Relaxed structures from a DFT study of an O vacancy near the interface of amorphous Al2O3 on amorphous In3GaZn2O8

They can include metastable forms and reference structures, such as a clean host or a free molecule. Learned potentials proposed many of the starting structures, and made any amorphous part.

A periodic cell (Al52Ga10In30O157Zn20), relaxed in r2SCAN:
269
Lattice="11 0 0 0 11 0 0 0 26.1985" pbc="T T T"
O 0.806 4.836 0.021
Al 6.98 7.324 0.117
In 8.018 3.803 0.186
O 0.215 10.024 0.159
O 5.3 6.958 0.353
O 7.419 9.007 0.366
Zn 3.479 0.293 0.669
In 2.537 3.661 0.75
Zn 6.493 10.655 0.745
O 7.606 5.799 0.908
O 5.89 3.364 1.128
In 3.342 7.443 1.125
In 9.382 9.149 1.132
O 1.182 7.841 1.194
Ga 5.613 5.296 1.313
O 3.7 5.202 1.524
In 10.989 6.149 1.508
O 9.321 3.285 1.64
O 3.209 9.642 1.631
Zn 10.927 2.274 1.669
O 3.309 1.916 1.787
Zn 1.274 9.795 1.994
O 5.726 0.036 2.425
O 9.39 7.393 2.365
O 1.279 3.438 2.541
O 8.797 10.644 2.489
O 0.755 0.699 2.608
In 5.264 2.079 2.724
Zn 8.192 5.771 2.877
O 6.177 5.745 3.075
O 3.809 7.362 3.152
Ga 2.2 1.727 3.418
Zn 8.776 2.852 3.451
Zn 4.116 5.216 3.567
O 0.534 6.442 3.614
O 0.12 9.365 3.63
In 4.161 9.529 3.558
Ga 10.181 0.02 3.695
O 7.112 2.005 3.816
O 9.323 4.641 4.047
O 4.637 3.438 4.147
Ga 10.152 7.683 4.143
In 7.19 10.753 4.121
O 3.45 0.465 4.21
O 6.035 9.016 4.288
In 0.587 4.365 4.367
Zn 2.268 7.128 4.354
O 9.96 1.659 4.494
In 6.32 7.029 4.796
O 2.614 5.301 4.883
O 1.734 2.564 5.031
O 8.473 7.243 5.005
O 2.878 8.761 5.242
Zn 1.107 9.497 5.376
O 8.954 10.287 5.392
In 6.251 2.932 5.559
O 6.785 5.059 5.763
O 6.327 0.575 5.939
O 10.823 8.065 5.914
Zn 4.248 0.589 5.981
In 8.899 5.01 6.128
In 3.033 3.919 6.303
O 0.061 4.842 6.341
In 9.132 1.158 6.418
O 5.012 6.931 6.395
Zn 1.181 1.545 6.609
O 4.484 2.44 6.629
O 8.067 2.997 6.726
In 8.898 8.476 6.851
O 1.104 10.634 6.887
Zn 0.355 6.558 7.122
In 3.794 8.348 7.161
Zn 5.777 5.46 7.393
O 10.579 2.02 7.525
O 4.261 10.394 7.596
O 9.321 6.466 7.675
O 2.091 2.806 7.831
O 1.734 7.768 7.919
O 7.133 8.791 7.905
In 6.39 10.811 7.962
O 4.101 4.716 8.161
O 8.339 0.57 8.325
Ga 0.895 9.474 8.264
In 3.995 2.541 8.725
In 7.767 2.79 8.844
O 10.127 9.182 8.819
O 5.936 1.718 8.923
O 6.802 4.813 8.96
In 0.347 3.047 9.122
Zn 8.602 5.618 9.273
O 4.33 8.1 9.265
O 9.423 3.878 9.731
In 6.532 8.172 9.842
Zn 2.268 7.521 9.855
O 1.789 9.678 9.874
In 3.936 10.156 9.887
O 3.221 1.109 10.046
In 9.239 0.072 10.134
In 4.798 5.192 10.11
O 6.075 10.215 10.209
O 10.804 1.374 10.413
O 1.792 3.741 10.442
O 8.472 7.23 10.416
Ga 10.135 8.06 10.366
Zn 1.442 0.455 10.68
O 0.511 6.917 10.654
O 4.629 3.24 10.761
Zn 5.967 1.657 10.919
O 7.954 1.686 10.877
O 3.189 6.324 11.094
O 6.004 6.518 11.15
O 9.862 9.53 11.539
Ga 2.981 2.732 11.568
In 9.245 2.965 11.854
In 1.414 5.315 11.865
O 3.757 9.541 12.013
Zn 7.846 6.43 12.151
O 2.094 1.268 12.345
In 4.494 7.494 12.302
O 10.798 4.066 12.499
O 5.306 1.206 12.665
O 7.969 4.572 12.658
O 6.276 8.546 12.708
Zn 5.59 10.331 12.686
O 2.879 4.067 12.853
O 10.028 1.427 13.327
Ga 9.959 8.955 13.3
O 8.742 7.548 13.534
Ga 0.844 1.432 13.628
In 2.489 9.5 13.644
O 0.665 8.386 13.742
O 3.412 7.553 14.022
O 0.975 5.656 14.082
Ga 5.896 1.996 14.174
Al 0.006 4.226 14.216
O 5.609 3.854 14.256
Al 7.388 4.203 14.26
Zn 3.784 4.491 14.381
O 7.694 2.437 14.47
In 7.185 8.56 14.575
O 6.405 10.508 14.63
O 1.322 10.943 14.602
O 0.977 2.871 14.759
O 9.436 9.926 14.822
Al 0.812 7.108 14.965
In 9.168 1.097 15.209
O 9.606 4.429 15.296
O 7.317 5.652 15.374
O 3.129 9.421 15.739
Al 3.673 7.665 15.848
O 5.268 1.573 15.911
O 4.075 5.803 15.913
O 10.259 7.264 15.863
O 5.663 7.699 15.933
Al 9.003 6.005 15.967
Al 6.176 0.074 16.254
O 3.045 3.575 16.282
O 1.964 6.943 16.265
Al 9.81 8.961 16.297
Al 1.86 10.54 16.276
Al 5.791 5.892 16.396
Al 1.29 2.667 16.508
O 8.124 8.454 16.625
O 10.454 2.054 16.746
Al 2.43 5.254 16.735
O 7.858 0.405 16.764
O 2.126 1.169 16.855
Al 4.592 2.912 16.887
O 0.329 9.711 16.946
O 0.731 4.357 17.051
Al 9.809 3.674 17.217
O 5.764 4.224 17.218
O 5.545 9.866 17.366
Al 6.568 8.296 17.481
O 8.924 5.26 17.583
O 8.069 2.931 17.731
O 3.922 7.77 17.92
O 6.642 6.452 17.982
Al 7.316 4.507 18.06
O 2.607 10.294 18.204
Al 7.939 1.282 18.281
Al 4.116 9.453 18.308
O 4.249 2.082 18.377
O 2.586 5.341 18.513
Al 2.593 1.19 18.662
Al 0.884 9.621 18.668
O 1.465 2.603 18.791
Al 1.075 4.395 19.002
O 6.504 0.655 19.132
O 10.215 3.533 19.079
Al 2.837 6.986 19.073
O 6.892 8.609 19.235
O 9.295 0.858 19.34
O 1.449 8.054 19.292
O 10.203 9.053 19.274
Al 10.854 1.87 19.387
O 0.052 5.8 19.383
O 0.771 0.236 19.5
Al 7.268 6.895 19.702
O 7.566 4.785 19.81
Al 5.109 1.61 19.856
Al 9.469 5.061 19.902
Al 10.748 7.433 19.948
O 4.558 9.605 20.045
O 8.976 6.851 20.156
Al 6.343 10.054 20.21
Al 9.396 10.295 20.205
O 3.408 1.038 20.349
O 3.538 6.681 20.682
O 6.03 2.901 20.768
O 6.026 6.426 20.908
O 1.674 4.333 20.964
O 7.908 10.168 21.088
O 0.282 1.92 21.188
Al 6.268 4.662 21.155
Al 0.817 0.251 21.363
O 5.633 0.47 21.396
Al 3.831 10.624 21.365
O 2.087 10.035 21.503
O 9.926 4.57 21.571
Al 3.003 5.293 21.586
O 0.465 7.271 21.645
O 10.389 10.275 21.658
Al 4.859 7.499 21.827
Al 6.586 1.847 22.084
Al 1.208 3.04 22.092
O 4.406 4.35 22.122
O 5.991 8.826 22.128
Al 1.611 8.496 22.302
Al 0.248 5.62 22.517
O 7.25 4.82 22.654
O 3.309 8.193 22.683
Al 7.461 9.526 22.675
O 8.171 2.259 22.751
O 2.63 2.281 22.905
Al 8.904 4.171 22.976
O 2.169 5.84 23.083
O 3.906 10.854 23.217
O 0.801 0.421 23.363
Al 4.034 3.217 23.431
O 0.531 3.912 23.427
O 8.921 8.865 23.416
Al 10.34 10.03 23.398
O 5.466 2.115 23.523
O 4.937 6.525 23.493
O 9.869 5.938 23.604
O 7.049 10.964 23.694
Al 2.477 0.706 23.763
O 0.659 8.853 23.838
Al 3.273 6.957 23.939
Al 5.358 0.362 24.044
Al 6.397 5.663 23.974
Al 8.288 1.303 24.28
Al 9.176 7.336 24.302
O 9.684 0.269 24.573
O 7.473 6.915 24.65
O 9.259 3.625 24.678
Al 10.988 3.746 25.083
O 6.269 4.351 25.091
O 3.87 3.229 25.204
Al 0.397 0.54 25.345
O 2.534 7.628 25.338
O 2.216 0.469 25.436
O 7.333 1.892 25.625
Al 5.619 2.702 25.607
Al 0.846 8.362 25.633
O 5.131 0.651 25.767
O 10.112 7.677 25.767
O 0.308 2.205 25.901

A periodic cell (Al52Ga10In30O157Zn20, charge +2), relaxed in HSE06:
269
Lattice="11 0 0 0 11 0 0 0 26.1985" pbc="T T T"
In 8.076 3.714 0.178
Al 7.116 7.158 0.152
O 0.39 10.07 0.179
O 5.411 6.904 0.403
Zn 3.588 0.133 0.538
O 7.571 8.77 0.573
In 2.59 3.654 0.664
Zn 6.353 10.172 0.819
O 5.89 3.337 1.018
O 7.718 5.676 0.975
In 3.448 7.434 1.119
O 1.265 7.78 1.212
In 9.513 9.004 1.223
Ga 5.667 5.239 1.303
O 3.744 5.155 1.541
Zn 0.041 2.391 1.631
O 9.272 3.067 1.649
In 0.34 5.97 1.66
O 3.261 9.619 1.693
O 3.313 1.895 1.791
Zn 1.35 9.767 1.978
O 1.068 3.954 2.353
O 9.636 7.18 2.374
O 5.76 10.949 2.43
O 0.836 0.799 2.597
In 5.438 2.002 2.56
O 8.918 10.479 2.562
Zn 8.288 5.706 2.922
O 6.215 5.629 3.094
O 3.912 7.348 3.133
Ga 2.407 1.533 3.457
Zn 8.855 2.743 3.494
Zn 4.217 4.987 3.539
Ga 10.334 0.029 3.607
O 0.238 9.374 3.643
In 4.241 9.438 3.591
O 7.189 1.871 3.8
O 0.697 6.437 3.755
O 4.734 3.197 4.051
O 9.416 4.532 4.075
Ga 10.254 7.615 4.161
In 7.275 10.671 4.172
O 3.443 0.268 4.319
O 6.122 8.943 4.278
In 0.683 4.345 4.406
Zn 2.463 7.026 4.397
O 9.991 1.519 4.561
In 6.372 6.944 4.775
O 1.79 2.529 4.9
O 2.792 5.183 4.887
O 8.527 7.162 4.928
O 2.962 8.664 5.297
Zn 1.202 9.419 5.41
In 6.289 2.813 5.521
O 8.887 10.186 5.552
O 6.836 4.952 5.739
O 10.833 8.05 5.921
Zn 4.311 0.534 6.039
O 6.353 0.523 5.962
In 8.953 4.877 6.133
O 0.155 4.819 6.349
In 3.048 3.898 6.396
O 5.112 6.886 6.399
In 9.181 1.048 6.488
Zn 1.189 1.537 6.549
O 4.511 2.422 6.619
O 8.082 2.898 6.72
In 8.906 8.403 6.843
O 1.096 10.619 6.873
Zn 0.363 6.549 7.125
In 3.875 8.273 7.19
O 10.603 2.108 7.431
Zn 5.835 5.373 7.373
O 9.314 6.369 7.623
O 4.332 10.314 7.609
O 2.128 2.721 7.827
O 1.775 7.74 7.898
O 7.173 8.736 7.917
In 6.453 10.756 7.989
O 4.13 4.674 8.161
Ga 0.918 9.446 8.251
O 8.384 0.544 8.4
In 4.039 2.477 8.73
In 7.783 2.755 8.848
O 10.168 9.083 8.772
O 5.976 1.68 8.938
O 6.82 4.762 8.96
In 0.351 2.967 9.13
Zn 8.62 5.569 9.271
O 4.378 8.042 9.259
O 9.43 3.818 9.73
In 6.552 8.124 9.831
O 1.838 9.622 9.845
Zn 2.241 7.512 9.859
In 3.989 10.091 9.883
O 3.3 1.03 10.02
In 4.777 5.184 10.108
In 9.234 0.089 10.23
O 6.119 10.151 10.171
O 10.892 1.245 10.293
Ga 10.123 8.042 10.348
O 1.761 3.746 10.423
O 8.473 7.188 10.396
O 0.489 6.896 10.646
Zn 1.538 0.407 10.679
O 4.6 3.231 10.738
Zn 5.962 1.643 10.935
O 7.972 1.694 10.915
O 3.179 6.318 11.077
O 5.983 6.508 11.127
O 9.827 9.508 11.519
Ga 2.955 2.791 11.574
In 9.178 3.01 11.926
In 1.38 5.32 11.863
O 3.747 9.531 12.02
Zn 7.824 6.462 12.167
O 2.094 1.324 12.317
In 4.474 7.481 12.297
O 10.788 4.043 12.506
O 5.349 1.196 12.682
O 7.945 4.604 12.684
O 6.24 8.515 12.731
O 2.878 4.122 12.84
Zn 5.549 10.311 12.771
O 10.041 1.433 13.312
Ga 9.95 8.973 13.304
O 8.72 7.593 13.521
Ga 0.859 1.456 13.623
O 0.654 8.399 13.731
In 2.487 9.473 13.663
O 0.929 5.68 14.038
O 3.411 7.553 14.02
Ga 5.91 2.01 14.187
Al 10.992 4.238 14.226
O 5.61 3.859 14.273
Al 7.386 4.223 14.293
O 7.713 2.454 14.443
Zn 3.775 4.478 14.402
In 7.164 8.548 14.585
O 1.357 10.96 14.575
O 6.386 10.485 14.662
O 0.963 2.884 14.773
O 9.454 9.96 14.816
Al 0.794 7.114 14.951
In 9.185 1.124 15.202
O 9.591 4.454 15.301
O 7.312 5.678 15.387
O 3.108 9.413 15.747
O 10.247 7.285 15.846
O 5.284 1.589 15.917
O 4.068 5.81 15.923
Al 3.655 7.66 15.853
O 5.652 7.707 15.936
Al 8.997 6.026 15.985
O 1.948 6.928 16.242
Al 6.185 0.09 16.275
O 3.04 3.588 16.282
Al 9.807 8.981 16.28
Al 1.849 10.549 16.266
Al 5.778 5.903 16.405
Al 1.27 2.678 16.531
O 8.118 8.468 16.602
O 7.874 0.442 16.746
O 2.117 1.175 16.847
O 10.431 2.08 16.758
Al 2.426 5.261 16.751
Al 4.598 2.936 16.884
O 0.323 9.727 16.948
O 0.719 4.373 17.064
Al 9.805 3.707 17.246
O 5.768 4.243 17.217
O 5.546 9.884 17.394
Al 6.564 8.293 17.462
O 8.922 5.295 17.6
O 8.074 2.983 17.738
O 3.911 7.775 17.903
O 6.628 6.466 17.99
Al 7.309 4.554 18.071
O 2.619 10.314 18.228
Al 7.975 1.333 18.25
Al 4.109 9.444 18.314
O 4.248 2.129 18.379
O 2.577 5.358 18.526
Al 2.604 1.216 18.638
Al 0.883 9.633 18.672
O 1.446 2.611 18.766
Al 1.063 4.409 19.012
O 6.506 0.731 19.054
O 10.199 3.547 19.119
Al 2.839 7.005 19.07
O 6.892 8.627 19.191
O 1.443 8.053 19.258
O 10.221 9.069 19.314
O 9.272 0.866 19.361
Al 10.847 1.876 19.393
O 0.036 5.799 19.415
O 0.746 0.244 19.5
Al 7.275 6.924 19.712
O 7.503 4.85 19.829
Al 5.123 1.673 19.86
Al 9.455 5.089 19.953
Al 10.765 7.442 19.956
Al 6.368 10.172 20.009
O 4.615 9.557 20.077
O 8.98 6.877 20.165
Al 9.398 10.303 20.222
O 3.409 1.056 20.309
O 3.577 6.745 20.674
O 6.042 2.891 20.835
O 1.684 4.355 20.924
O 6.109 6.574 21.044
O 7.853 10.022 21.021
O 0.3 1.929 21.185
Al 6.222 4.687 21.192
O 5.644 0.449 21.315
Al 3.809 10.649 21.287
Al 0.817 0.255 21.356
Al 2.999 5.346 21.525
O 2.069 10.012 21.452
O 0.508 7.273 21.636
O 9.851 4.628 21.657
O 10.341 10.366 21.705
Al 4.862 7.547 21.929
Al 1.255 3.052 22.043
O 4.42 4.426 22.024
Al 6.482 1.784 22.207
Al 1.628 8.498 22.313
Al 0.272 5.626 22.545
O 7.25 4.791 22.659
O 3.318 8.192 22.735
Al 7.561 9.521 22.658
O 8.15 2.196 22.768
O 2.68 2.316 22.838
O 5.894 8.918 22.755
Al 8.807 3.927 22.914
O 2.219 5.815 23.064
O 3.91 10.861 23.1
O 0.876 0.43 23.394
Al 4.036 3.299 23.353
O 0.575 3.901 23.366
O 8.992 8.889 23.423
Al 10.405 10.074 23.444
O 4.955 6.508 23.538
O 5.47 2.309 23.573
O 7.061 10.978 23.593
Al 2.574 0.772 23.733
O 10.202 6.066 23.819
Al 6.486 5.74 23.942
O 0.713 8.874 23.854
Al 5.372 10.309 23.893
Al 3.28 6.914 23.957
Al 8.225 1.202 24.294
Al 9.303 7.388 24.341
O 9.723 0.304 24.617
O 9.277 3.686 24.649
O 7.6 6.919 24.657
Al 0.015 3.866 25.003
O 6.376 4.519 25.143
O 3.893 3.361 25.156
Al 0.49 0.615 25.344
Al 5.691 2.907 25.349
O 2.331 0.654 25.422
O 2.608 7.629 25.366
O 7.227 1.9 25.555
Al 0.911 8.363 25.648
O 5.116 10.482 25.599
O 10.165 7.82 25.811
O 0.376 2.309 25.872
O 0.921 4.906 26.11

A periodic cell (Al52Ga10In30O157Zn20, charge +2), relaxed in HSE06:
269
Lattice="11 0 0 0 11 0 0 0 26.1985" pbc="T T T"
In 8.034 3.76 0.137
Al 7.006 7.248 0.1
O 0.247 9.963 0.234
O 5.323 6.917 0.35
O 7.443 8.904 0.459
Zn 3.442 0.318 0.684
In 2.574 3.682 0.739
Zn 6.459 10.526 0.765
O 7.604 5.737 0.917
O 5.898 3.323 1.113
In 3.392 7.441 1.102
In 9.425 8.988 1.144
O 1.224 7.709 1.179
Ga 5.653 5.262 1.3
O 3.746 5.168 1.555
Zn 10.966 2.381 1.687
O 9.283 3.308 1.66
In 0.261 5.925 1.661
O 3.209 9.656 1.672
O 3.238 1.956 1.893
Zn 1.283 9.729 1.981
O 9.571 7.192 2.339
O 1.034 3.946 2.382
O 8.847 10.473 2.518
O 5.74 10.997 2.459
O 0.768 0.771 2.621
In 5.352 2.041 2.677
Zn 8.251 5.695 2.867
O 6.205 5.697 3.087
O 3.853 7.361 3.113
Ga 2.295 1.506 3.505
Zn 8.814 2.814 3.473
Zn 4.208 5.095 3.566
O 0.189 9.357 3.635
In 4.213 9.451 3.562
O 0.643 6.446 3.738
Ga 10.21 10.979 3.673
O 7.164 1.925 3.816
O 4.729 3.317 4.137
O 9.382 4.594 4.094
Ga 10.218 7.634 4.141
In 7.234 10.695 4.15
O 3.457 0.306 4.305
O 6.08 8.969 4.288
In 0.656 4.362 4.432
Zn 2.401 7.053 4.387
O 9.96 1.581 4.503
In 6.391 6.982 4.79
O 1.763 2.541 4.935
O 2.74 5.215 4.898
O 8.515 7.254 4.947
O 2.938 8.689 5.271
Zn 1.174 9.429 5.404
O 8.967 10.253 5.431
In 6.301 2.859 5.556
O 6.852 4.999 5.749
O 10.833 8.055 5.917
Zn 4.332 0.527 6.032
O 6.388 0.536 5.963
In 8.951 4.911 6.157
In 3.088 3.884 6.355
O 0.128 4.833 6.368
O 5.083 6.887 6.374
In 9.175 1.104 6.45
Zn 1.202 1.54 6.592
O 4.528 2.401 6.63
O 8.085 2.936 6.734
In 8.93 8.433 6.831
O 1.103 10.625 6.872
Zn 0.363 6.562 7.136
In 3.865 8.286 7.165
O 10.603 2.123 7.43
Zn 5.837 5.406 7.378
O 9.321 6.404 7.638
O 4.348 10.312 7.587
O 2.139 2.754 7.822
O 1.778 7.756 7.889
O 7.188 8.752 7.877
In 6.46 10.771 7.992
O 4.147 4.672 8.146
Ga 0.929 9.46 8.256
O 8.401 0.547 8.361
In 4.043 2.484 8.733
O 10.173 9.118 8.778
O 5.991 1.691 8.939
In 7.795 2.767 8.859
O 6.832 4.78 8.955
In 0.361 2.993 9.128
O 4.397 8.041 9.226
Zn 8.634 5.581 9.281
O 9.442 3.831 9.724
Zn 2.248 7.523 9.848
In 6.565 8.115 9.796
O 1.852 9.621 9.847
In 4.01 10.075 9.884
O 3.326 1.007 9.985
In 4.776 5.189 10.1
In 9.265 0.089 10.192
O 6.142 10.139 10.152
O 10.919 1.25 10.266
Ga 10.127 8.058 10.35
O 1.781 3.771 10.414
O 8.477 7.206 10.393
O 0.49 6.904 10.623
Zn 1.569 0.425 10.661
O 4.603 3.234 10.735
Zn 5.972 1.638 10.931
O 7.993 1.689 10.893
O 3.187 6.338 11.061
O 5.99 6.513 11.109
O 9.841 9.52 11.519
Ga 2.961 2.834 11.588
In 9.184 2.998 11.935
In 1.385 5.348 11.852
O 3.774 9.523 12.02
Zn 7.824 6.48 12.171
O 2.115 1.348 12.296
In 4.493 7.471 12.303
O 10.806 4.035 12.47
O 5.377 1.179 12.674
O 7.96 4.611 12.67
O 6.263 8.488 12.749
O 2.908 4.178 12.832
Zn 5.581 10.292 12.776
O 10.055 1.422 13.306
Ga 9.965 8.98 13.307
O 8.745 7.592 13.524
Ga 0.872 1.446 13.602
O 0.673 8.415 13.737
In 2.517 9.468 13.671
O 0.907 5.705 14
O 3.435 7.543 14.025
Ga 5.932 2 14.179
Al 0.008 4.241 14.188
O 5.635 3.848 14.251
Al 7.407 4.219 14.279
O 7.736 2.446 14.421
Zn 3.812 4.478 14.405
In 7.187 8.534 14.607
O 6.419 10.479 14.65
O 1.409 10.979 14.575
O 1.019 2.906 14.707
O 9.467 9.955 14.824
Al 0.807 7.119 14.95
In 9.184 1.104 15.204
O 9.612 4.439 15.267
O 7.336 5.667 15.383
O 3.13 9.406 15.744
O 5.301 1.574 15.904
O 4.102 5.805 15.935
O 10.26 7.28 15.852
Al 3.681 7.654 15.865
Al 9.028 6.002 15.969
O 5.679 7.697 15.955
O 1.97 6.907 16.229
Al 6.196 0.07 16.266
O 3.082 3.576 16.258
Al 9.821 8.979 16.296
Al 1.885 10.559 16.278
Al 5.813 5.897 16.422
Al 1.303 2.676 16.45
O 8.134 8.48 16.625
O 10.476 2.071 16.674
Al 2.465 5.247 16.744
O 7.87 0.423 16.764
O 2.123 1.195 16.864
Al 4.621 2.909 16.89
O 0.346 9.727 16.931
O 0.766 4.34 17.036
Al 9.826 3.656 17.213
O 5.798 4.22 17.215
O 5.556 9.87 17.375
Al 6.581 8.307 17.492
O 8.958 5.247 17.572
O 8.101 2.92 17.723
O 3.921 7.774 17.921
Al 7.353 4.497 18.049
O 6.679 6.446 17.989
O 2.618 10.316 18.185
Al 7.951 1.277 18.297
Al 4.118 9.46 18.308
O 4.273 2.082 18.377
O 2.599 5.338 18.516
Al 2.61 1.208 18.67
Al 0.897 9.636 18.655
O 1.49 2.614 18.855
Al 1.084 4.395 18.973
O 10.246 3.533 19.063
Al 2.85 6.981 19.082
O 6.522 0.659 19.172
O 6.889 8.602 19.243
O 9.324 0.859 19.336
O 1.475 8.072 19.275
O 10.22 9.067 19.266
Al 10.876 1.877 19.416
O 0.081 5.81 19.357
O 0.791 0.24 19.509
Al 7.293 6.903 19.694
O 7.629 4.744 19.797
Al 5.122 1.605 19.864
Al 9.506 5.069 19.873
Al 10.774 7.446 19.92
O 4.545 9.621 20.043
O 9.001 6.85 20.125
Al 9.403 10.298 20.212
Al 6.336 10.022 20.253
O 3.43 1.048 20.355
O 3.582 6.642 20.678
O 6.017 2.905 20.814
O 6.077 6.376 20.91
O 1.659 4.393 21.039
Al 6.4 4.635 21.139
O 7.918 10.173 21.101
O 0.284 1.915 21.215
Al 0.807 0.249 21.352
O 5.619 0.453 21.449
Al 3.841 10.638 21.381
O 9.975 4.609 21.545
Al 3.047 5.285 21.635
O 0.517 7.298 21.598
O 2.094 10.083 21.562
O 10.405 10.256 21.661
Al 4.884 7.475 21.784
O 6.017 8.805 22.018
Al 6.553 1.834 22.121
Al 1.203 3.043 22.103
O 4.379 4.318 22.245
Al 1.63 8.509 22.297
Al 0.362 5.644 22.428
O 3.34 8.21 22.639
O 7.321 4.798 22.675
Al 7.452 9.494 22.662
O 8.123 1.992 22.798
O 2.585 2.238 22.949
Al 9.053 4.477 23.036
O 2.188 5.896 23.1
O 3.877 10.829 23.262
O 0.733 0.397 23.438
O 0.529 3.937 23.419
O 8.924 8.856 23.384
Al 10.352 10.014 23.404
Al 3.991 3.156 23.485
O 9.948 6.04 23.508
O 4.972 6.561 23.48
O 5.439 2.062 23.607
Al 2.422 0.649 23.777
O 0.674 8.824 23.847
Al 3.31 7.011 23.918
O 6.965 10.754 23.852
Al 6.389 5.632 23.954
Al 5.315 0.301 24.105
Al 8.203 1.097 24.296
Al 9.198 7.365 24.279
O 7.513 6.859 24.641
O 9.649 0.157 24.666
O 9.291 3.826 24.698
Al 0.018 3.742 25.069
O 6.241 4.345 25.101
O 3.855 3.17 25.267
O 2.604 7.685 25.338
Al 0.355 0.507 25.385
O 2.179 0.482 25.47
O 7.345 1.867 25.621
Al 5.64 2.672 25.578
Al 0.861 8.304 25.63
O 10.113 7.691 25.742
O 5.13 0.585 25.842
O 0.244 2.196 25.922
O 0.91 4.84 26.121
